Relaxed structures from a DFT study of these cases:
- MoO2Cl2 adsorbed on bare CoSi2(111), ending in a Si-Co-Si trilayer
- the reaction MoO2Cl2 → MoO2Cl* + Cl* on bare CoSi2(111), ending in a Si-Co-Si trilayer
- the reaction MoO2Cl2 → MoOCl2* + O* on bare CoSi2(111), ending in a Si-Co-Si trilayer

They can include metastable forms and reference structures, such as a clean host or a free molecule. Learned potentials proposed many of the starting structures, and made any amorphous part.

A slab (Cl2Co27MoO2Si54), relaxed in r2SCAN+rVV10 with the first 27 atoms held:
86
Lattice="11.2586 0 0 -5.6293 9.7502 0 0 0 25" pbc="T T F"
Si 0 0 6
Si 3.753 0 6
Si 7.506 0 6
Si -1.876 3.25 6
Si 1.876 3.25 6
Si 5.629 3.25 6
Si -3.753 6.5 6
Si 0 6.5 6
Si 3.753 6.5 6
Co 0 2.167 6.766
Co 3.753 2.167 6.766
Co 7.506 2.167 6.766
Co -1.876 5.417 6.766
Co 1.876 5.417 6.766
Co 5.629 5.417 6.766
Co -3.753 8.667 6.766
Co 0 8.667 6.766
Co 3.753 8.667 6.766
Si 1.876 1.083 7.532
Si 5.629 1.083 7.532
Si 9.382 1.083 7.532
Si 0 4.333 7.532
Si 3.753 4.333 7.532
Si 7.506 4.333 7.532
Si -1.876 7.584 7.532
Si 1.876 7.584 7.532
Si 5.629 7.584 7.532
Si -0.003 2.167 9.032
Si 3.756 2.16 9.024
Si 7.515 2.166 9.031
Si -1.873 5.419 9.048
Si 1.886 5.406 9.048
Si 5.626 5.406 9.047
Si -3.76 8.693 9.04
Si 0.014 8.691 9.04
Si 3.755 8.672 9.032
Co 9.385 1.082 9.822
Co -1.873 7.611 9.821
Co 1.887 7.576 9.83
Co 5.626 7.577 9.829
Co 1.878 1.111 9.859
Co 5.635 1.111 9.859
Co 0.012 4.326 9.856
Co 3.757 4.302 9.884
Co 7.502 4.327 9.855
Si 0.004 -0.001 10.626
Si 3.756 0.02 10.643
Si -1.873 3.246 10.622
Si -3.748 6.508 10.591
Si 0 6.508 10.589
Si 3.757 6.501 10.633
Si 1.88 9.749 10.626
Si 1.86 3.253 10.705
Si 5.654 3.253 10.705
Si 1.867 1.1 12.133
Si 5.649 1.097 12.132
Si 9.388 1.063 12.088
Si 3.756 4.323 12.096
Si -1.87 7.633 12.109
Si 1.913 7.595 12.115
Si 5.604 7.595 12.114
Si 0.042 4.319 12.154
Si 7.477 4.319 12.151
Co -1.869 3.284 12.913
Co -3.721 6.52 12.875
Co -0.022 6.519 12.873
Co -5.623 9.737 12.923
Co 1.88 9.737 12.923
Co 3.756 0.034 12.966
Co 3.758 6.456 12.959
Co 1.878 3.269 13.087
Co 5.639 3.272 13.085
Si -1.874 5.449 13.532
Si -3.755 8.662 13.546
Si 0.008 8.663 13.545
Si -0.107 2.104 13.558
Si 7.62 2.106 13.556
Si 3.757 8.673 13.58
Si 1.756 5.597 13.694
Si 5.76 5.598 13.695
Si 3.747 1.658 14.286
Mo 3.757 4.412 14.646
O 2.563 2.719 14.802
O 4.94 2.717 14.791
Cl 2.058 5.616 15.996
Cl 5.457 5.61 16.001

A slab (Cl2Co27MoO2Si54), relaxed in r2SCAN+rVV10 with the first 27 atoms held:
86
Lattice="11.2586 0 0 -5.6293 9.7502 0 0 0 25" pbc="T T F"
Si 0 0 6
Si 3.753 0 6
Si 7.506 0 6
Si -1.876 3.25 6
Si 1.876 3.25 6
Si 5.629 3.25 6
Si -3.753 6.5 6
Si 0 6.5 6
Si 3.753 6.5 6
Co 0 2.167 6.766
Co 3.753 2.167 6.766
Co 7.506 2.167 6.766
Co -1.876 5.417 6.766
Co 1.876 5.417 6.766
Co 5.629 5.417 6.766
Co -3.753 8.667 6.766
Co 0 8.667 6.766
Co 3.753 8.667 6.766
Si 1.876 1.083 7.532
Si 5.629 1.083 7.532
Si 9.382 1.083 7.532
Si 0 4.333 7.532
Si 3.753 4.333 7.532
Si 7.506 4.333 7.532
Si -1.876 7.584 7.532
Si 1.876 7.584 7.532
Si 5.629 7.584 7.532
Si -0.004 2.169 9.046
Si 3.76 2.163 9.044
Si 7.504 2.164 9.041
Si -1.877 5.415 9.041
Si 1.884 5.42 9.037
Si 5.621 5.416 9.044
Si -3.746 8.66 9.042
Si 0.022 8.674 9.04
Si 3.742 8.664 9.044
Co 1.877 1.078 9.836
Co 0.001 4.343 9.839
Co 3.757 4.331 9.839
Co 7.498 4.331 9.846
Co -1.854 7.582 9.824
Co 5.623 7.584 9.844
Co 5.64 1.089 9.855
Co 9.374 1.083 9.859
Co 1.884 7.575 9.85
Si -3.748 6.502 10.543
Si 1.879 3.247 10.584
Si -1.878 3.253 10.575
Si 0.011 6.501 10.642
Si 3.76 6.488 10.63
Si -1.869 9.749 10.594
Si 1.876 9.738 10.627
Si 5.625 9.747 10.622
Si 5.626 3.25 10.653
Si 1.83 1.048 12.11
Si 5.63 1.076 12.135
Si 0.01 4.34 12.129
Si 3.749 4.307 12.119
Si 7.463 4.323 12.145
Si -1.835 7.6 12.109
Si 1.898 7.566 12.14
Si 5.626 7.594 12.143
Si 9.386 1.066 12.157
Co 9.37 3.264 12.847
Co -3.729 6.521 12.8
Co 3.752 0.013 12.886
Co 1.878 3.23 12.868
Co 3.781 6.453 12.935
Co 1.872 9.732 12.923
Co 5.607 9.738 12.936
Co 5.609 3.268 12.984
Co 0.022 6.5 12.953
Si -0.002 2.175 13.523
Si -1.868 5.452 13.493
Si -3.739 8.662 13.526
Si 3.629 2.095 13.612
Si 7.555 2.131 13.59
Si 1.883 5.4 13.57
Si 3.741 8.624 13.584
Si -0.019 8.662 13.574
Si 5.708 5.506 13.659
O 4.706 2.769 14.676
O 6.023 5.065 15.269
Mo 6.45 3.262 15.503
Cl 8.429 3.685 16.585
Cl 5.786 1.865 17.16

A slab (Cl2Co27MoO2Si54), relaxed in r2SCAN+rVV10 with the first 27 atoms held:
86
Lattice="11.2586 0 0 -5.6293 9.7502 0 0 0 25" pbc="T T F"
Si 0 0 6
Si 3.753 0 6
Si 7.506 0 6
Si -1.876 3.25 6
Si 1.876 3.25 6
Si 5.629 3.25 6
Si -3.753 6.5 6
Si 0 6.5 6
Si 3.753 6.5 6
Co 0 2.167 6.766
Co 3.753 2.167 6.766
Co 7.506 2.167 6.766
Co -1.876 5.417 6.766
Co 1.876 5.417 6.766
Co 5.629 5.417 6.766
Co -3.753 8.667 6.766
Co 0 8.667 6.766
Co 3.753 8.667 6.766
Si 1.876 1.083 7.532
Si 5.629 1.083 7.532
Si 9.382 1.083 7.532
Si 0 4.333 7.532
Si 3.753 4.333 7.532
Si 7.506 4.333 7.532
Si -1.876 7.584 7.532
Si 1.876 7.584 7.532
Si 5.629 7.584 7.532
Si -0.015 2.172 9.041
Si 3.753 2.155 9.042
Si 7.513 2.162 9.04
Si 1.88 5.426 9.044
Si 5.635 5.424 9.039
Si -3.753 8.645 9.041
Si 0.008 8.66 9.044
Si 3.761 8.668 9.037
Si -1.89 5.413 9.052
Co 1.859 1.065 9.836
Co 5.633 1.08 9.849
Co 9.387 1.083 9.836
Co 3.761 4.331 9.837
Co 7.5 4.329 9.843
Co 1.887 7.586 9.835
Co 5.637 7.582 9.833
Co -0.008 4.347 9.858
Co -1.87 7.571 9.86
Si 1.878 3.248 10.504
Si -1.877 9.747 10.539
Si 5.636 3.248 10.63
Si 9.375 3.25 10.608
Si 0.018 6.51 10.65
Si 3.76 6.498 10.598
Si 7.507 6.491 10.624
Si 1.883 9.749 10.619
Si 5.612 9.734 10.637
Si 1.834 1.049 12.125
Si 5.644 1.097 12.137
Si 9.372 1.081 12.122
Si 3.787 4.322 12.126
Si 7.486 4.314 12.135
Si 1.933 7.594 12.115
Si 5.63 7.557 12.119
Si -0.015 4.402 12.172
Si -1.837 7.537 12.168
Co 1.851 3.232 12.745
Co -1.901 9.731 12.789
Co 7.505 0.001 12.915
Co 5.632 3.241 12.948
Co -1.874 3.28 12.89
Co -3.717 6.473 12.918
Co 3.759 6.473 12.885
Co 5.598 9.726 12.948
Co 0.074 6.567 13.028
Si 3.72 2.165 13.438
Si -0.029 2.152 13.5
Si -3.807 8.629 13.502
Si 7.53 2.158 13.578
Si 1.962 5.319 13.616
Si 5.634 5.432 13.582
Si 3.73 8.634 13.591
Si 0.005 8.753 13.574
Si -1.906 5.387 13.744
O 1.481 5.042 15.228
Mo 0.181 6.39 15.285
O -1.455 5.503 15.399
Cl -0.999 8.687 15.585
Cl 1.758 7.637 16.473

A slab (Cl2Co27MoO2Si54), relaxed in r2SCAN+rVV10 with the first 27 atoms held:
86
Lattice="11.2586 0 0 -5.6293 9.7502 0 0 0 25" pbc="T T F"
Si 0 0 6
Si 3.753 0 6
Si 7.506 0 6
Si -1.876 3.25 6
Si 1.876 3.25 6
Si 5.629 3.25 6
Si -3.753 6.5 6
Si 0 6.5 6
Si 3.753 6.5 6
Co 0 2.167 6.766
Co 3.753 2.167 6.766
Co 7.506 2.167 6.766
Co -1.876 5.417 6.766
Co 1.876 5.417 6.766
Co 5.629 5.417 6.766
Co -3.753 8.667 6.766
Co 0 8.667 6.766
Co 3.753 8.667 6.766
Si 1.876 1.083 7.532
Si 5.629 1.083 7.532
Si 9.382 1.083 7.532
Si 0 4.333 7.532
Si 3.753 4.333 7.532
Si 7.506 4.333 7.532
Si -1.876 7.584 7.532
Si 1.876 7.584 7.532
Si 5.629 7.584 7.532
Si 0.017 2.171 9.046
Si 3.745 2.162 9.039
Si -1.873 5.423 9.045
Si 1.871 5.407 9.038
Si 5.64 5.414 9.043
Si -3.742 8.67 9.039
Si -0.01 8.668 9.04
Si 3.766 8.67 9.046
Si 7.507 2.179 9.051
Co 1.885 1.078 9.837
Co 5.616 1.091 9.828
Co 9.402 1.095 9.839
Co 3.753 4.326 9.833
Co 1.876 7.57 9.83
Co 0.005 4.331 9.854
Co 7.514 4.342 9.854
Co -1.877 7.587 9.852
Co 5.646 7.581 9.851
Si 7.512 0.007 10.516
Si 3.756 6.494 10.503
Si 0.009 -0.001 10.582
Si 1.883 3.244 10.568
Si 5.638 3.249 10.581
Si -1.877 3.251 10.598
Si -3.74 6.501 10.645
Si 0 6.501 10.569
Si -1.873 9.747 10.617
Si 1.895 1.066 12.12
Si 5.626 1.087 12.124
Si 3.77 4.325 12.136
Si 7.522 4.363 12.146
Si -1.891 7.598 12.14
Si 1.874 7.59 12.143
Si 5.691 7.594 12.143
Si 9.372 1.08 12.162
Si 0.006 4.34 12.158
Co 3.778 6.516 12.742
Co 7.496 0.006 12.802
Co 1.892 3.243 12.836
Co -0.003 6.52 12.837
Co 0.002 0.003 12.863
Co 3.764 0.001 12.919
Co 9.379 3.248 12.889
Co 5.647 3.253 12.863
Co -3.735 6.517 12.97
Si 0.014 2.162 13.493
Si 3.767 2.167 13.521
Si -1.858 5.419 13.525
Si 1.9 5.431 13.52
Si 5.625 5.416 13.494
Si 7.496 2.181 13.62
Si 3.776 8.649 13.551
Si -3.75 8.702 13.574
Si 0.01 8.675 13.604
O 3.398 8.766 15.219
Mo 1.753 9.626 15.208
O 7.483 1.731 15.276
Cl 1.961 5.497 15.6
Cl 0.441 8.935 16.932

A slab (Cl2Co27MoO2Si54), relaxed in r2SCAN+rVV10 with the first 27 atoms held:
86
Lattice="11.2586 0 0 -5.6293 9.7502 0 0 0 25" pbc="T T F"
Si 0 0 6
Si 3.753 0 6
Si 7.506 0 6
Si -1.876 3.25 6
Si 1.876 3.25 6
Si 5.629 3.25 6
Si -3.753 6.5 6
Si 0 6.5 6
Si 3.753 6.5 6
Co 0 2.167 6.766
Co 3.753 2.167 6.766
Co 7.506 2.167 6.766
Co -1.876 5.417 6.766
Co 1.876 5.417 6.766
Co 5.629 5.417 6.766
Co -3.753 8.667 6.766
Co 0 8.667 6.766
Co 3.753 8.667 6.766
Si 1.876 1.083 7.532
Si 5.629 1.083 7.532
Si 9.382 1.083 7.532
Si 0 4.333 7.532
Si 3.753 4.333 7.532
Si 7.506 4.333 7.532
Si -1.876 7.584 7.532
Si 1.876 7.584 7.532
Si 5.629 7.584 7.532
Si -0.017 2.176 9.04
Si 3.765 2.179 9.042
Si -1.867 5.406 9.037
Si 1.877 5.41 9.036
Si 5.627 5.417 9.041
Si -3.759 8.671 9.042
Si 0.013 8.659 9.043
Si 3.748 8.663 9.043
Si 7.513 2.179 9.053
Co 1.872 1.107 9.839
Co 0.002 4.327 9.833
Co 3.757 4.332 9.835
Co 7.512 4.34 9.842
Co -1.874 7.576 9.834
Co 1.88 7.573 9.835
Co 5.648 1.083 9.862
Co 9.373 1.083 9.86
Co 5.631 7.586 9.853
Si -1.879 9.745 10.495
Si 0 0.005 10.555
Si -1.877 3.254 10.626
Si 1.879 3.273 10.636
Si 5.639 3.258 10.605
Si -3.75 6.497 10.628
Si 0.002 6.495 10.603
Si 3.755 6.497 10.621
Si 1.883 9.729 10.651
Si 1.877 1.138 12.129
Si -0.009 4.35 12.117
Si 3.77 4.346 12.12
Si 7.513 4.363 12.134
Si 1.866 7.53 12.114
Si -1.889 7.559 12.121
Si 5.644 7.566 12.14
Si 5.715 1.064 12.177
Si 9.337 1.072 12.166
Co 3.763 0.033 12.737
Co 0.007 0.034 12.809
Co 5.666 3.235 12.888
Co 9.352 3.233 12.92
Co 1.884 3.292 12.947
Co -3.751 6.504 12.946
Co -0.019 6.511 12.894
Co 3.761 6.5 12.917
Co 1.909 9.655 13.03
Si -3.721 8.695 13.433
Si 0.004 2.243 13.504
Si 3.763 2.202 13.496
Si -1.859 5.404 13.585
Si 5.617 5.402 13.577
Si 1.864 5.455 13.597
Si -0.119 8.645 13.621
Si 3.826 8.615 13.573
Si 7.507 2.21 13.744
O -0.109 9.203 15.236
Mo 1.705 9.656 15.29
O 7.393 1.761 15.403
Cl 4.327 9.533 15.554
Cl 2.025 7.713 16.528

A slab (Cl2Co27MoO2Si54), relaxed in r2SCAN+rVV10 with the first 27 atoms held:
86
Lattice="11.2586 0 0 -5.6293 9.7502 0 0 0 25" pbc="T T F"
Si 0 0 6
Si 3.753 0 6
Si 7.506 0 6
Si -1.876 3.25 6
Si 1.876 3.25 6
Si 5.629 3.25 6
Si -3.753 6.5 6
Si 0 6.5 6
Si 3.753 6.5 6
Co 0 2.167 6.766
Co 3.753 2.167 6.766
Co 7.506 2.167 6.766
Co -1.876 5.417 6.766
Co 1.876 5.417 6.766
Co 5.629 5.417 6.766
Co -3.753 8.667 6.766
Co 0 8.667 6.766
Co 3.753 8.667 6.766
Si 1.876 1.083 7.532
Si 5.629 1.083 7.532
Si 9.382 1.083 7.532
Si 0 4.333 7.532
Si 3.753 4.333 7.532
Si 7.506 4.333 7.532
Si -1.876 7.584 7.532
Si 1.876 7.584 7.532
Si 5.629 7.584 7.532
Si -0.031 2.185 9.042
Si 3.776 2.187 9.047
Si 7.516 2.174 9.029
Si -1.878 5.404 9.028
Si 1.879 5.42 9.03
Si 5.645 5.408 9.028
Si -3.76 8.637 9.047
Si 0.019 8.656 9.049
Si 3.751 8.663 9.03
Co 1.869 1.088 9.792
Co 7.517 4.327 9.827
Co 5.658 1.078 9.869
Co 9.364 1.073 9.851
Co 0 4.355 9.851
Co 3.761 4.361 9.851
Co -1.858 7.562 9.87
Co 1.892 7.575 9.886
Co 5.609 7.562 9.851
Si 3.746 0.004 10.498
Si -1.867 3.245 10.645
Si 1.879 3.252 10.593
Si 5.644 3.258 10.63
Si 7.506 6.484 10.629
Si 5.63 9.747 10.593
Si 7.515 0.003 10.7
Si 0.002 6.491 10.7
Si 3.764 6.494 10.704
Si 1.883 1.079 12.075
Si 9.382 1.071 12.128
Si 0.011 4.34 12.128
Si 7.517 4.327 12.104
Si 3.801 4.363 12.123
Si 5.628 7.528 12.122
Si 1.848 7.6 12.075
Si 5.709 1.072 12.176
Si -1.827 7.52 12.176
Co -1.87 9.747 12.755
Co -1.845 3.232 12.94
Co 1.907 3.214 12.881
Co 5.635 3.251 12.927
Co 7.507 6.495 12.927
Co -5.583 9.742 12.881
Co 0.039 6.495 13.1
Co 3.681 6.542 13.122
Co 1.9 9.719 13.1
Si 3.764 2.145 13.491
Si 0.028 2.151 13.533
Si -3.728 8.669 13.491
Si 7.516 2.257 13.596
Si -1.949 5.362 13.596
Si 5.649 5.405 13.595
Si -0.167 8.763 13.724
Si 1.939 5.111 13.83
Si 4.049 8.766 13.83
Mo 1.926 7.555 14.601
O 0.808 5.857 14.814
O 2.837 9.372 14.814
Cl -0.216 8.792 15.874
Cl 2.85 7.024 16.683
